Relaxed surfaces of Ni3ZnB2 (C2/m)

Miller indices refer to the conventional cell with roughly a = 9.5 Å, b = 2.9 Å, c = 8.4 Å, beta = 101.1°. A slab's termination, or an adsorbate's site, needn't be the most stable one. Unless it was free, the lattice is the bulk crystal's, which may come from another functional.

A (001) slab (4 B, 6 Ni and 2 Zn atoms), relaxed in RPBE:
12
Lattice="2.9113 0 0 -1.4556 4.7905 0 0 0 21.9193" pbc="T T F"
Zn 1.456 2.955 7.086
Ni 0 1.367 8.587
Ni 0 3.942 8.854
B 1.456 2.622 9.462
B 1.456 0.871 10.017
Ni 1.456 4.3 10.909
Ni 0 2.159 11.01
B 1.456 0.797 11.902
B 0 3.836 12.458
Ni 1.456 2.517 13.065
Ni 0 0.301 13.332
Zn 0 3.503 14.833

A (001) slab with H added as an adsorbate (8 B, 1 H, 12 Ni and 4 Zn atoms), relaxed in RPBE with the first 14 atoms held:
25
Lattice="1.4556 4.7905 0 -5.8226 0 0 0 0 21.9193" pbc="T T F"
Zn -4.367 2.955 5.836
Zn -1.456 2.955 5.836
Ni -2.911 1.367 7.337
Ni 0 1.367 7.337
Ni -2.911 3.942 7.604
Ni 0 3.942 7.604
B -4.367 2.622 8.212
B -1.456 2.622 8.212
B -4.367 0.871 8.767
B -1.456 0.871 8.767
Ni -4.367 4.3 9.659
Ni -1.456 4.3 9.659
Ni -2.911 2.159 9.76
Ni 0 2.159 9.76
B -4.358 0.774 10.639
B -1.466 0.792 10.633
B -2.906 3.792 11.218
B -0.005 3.85 11.184
Ni -4.411 2.505 11.876
Ni -1.412 2.49 11.87
Ni -2.922 0.289 12.067
Ni 0.009 0.294 12.091
H 0.017 1.773 12.835
Zn -2.892 3.574 13.605
Zn -0.023 3.781 13.665

A (001) slab with H added as an adsorbate (8 B, 1 H, 12 Ni and 4 Zn atoms), relaxed in RPBE with the first 14 atoms held:
25
Lattice="1.4556 4.7905 0 -5.8226 0 0 0 0 21.9193" pbc="T T F"
Zn -4.367 2.955 5.836
Zn -1.456 2.955 5.836
Ni -2.911 1.367 7.337
Ni 0 1.367 7.337
Ni -2.911 3.942 7.604
Ni 0 3.942 7.604
B -4.367 2.622 8.212
B -1.456 2.622 8.212
B -4.367 0.871 8.767
B -1.456 0.871 8.767
Ni -4.367 4.3 9.659
Ni -1.456 4.3 9.659
Ni -2.911 2.159 9.76
Ni 0 2.159 9.76
B -4.374 0.772 10.585
B -1.448 0.789 10.675
B -2.914 3.782 11.17
B 0.008 3.865 11.239
Ni -1.436 2.518 11.814
Ni -4.387 2.476 11.873
Ni -5.735 0.283 12.116
Ni -2.993 0.328 12.09
H -4.388 1.156 12.969
Zn -2.867 3.449 13.612
Zn -0.038 3.593 13.601
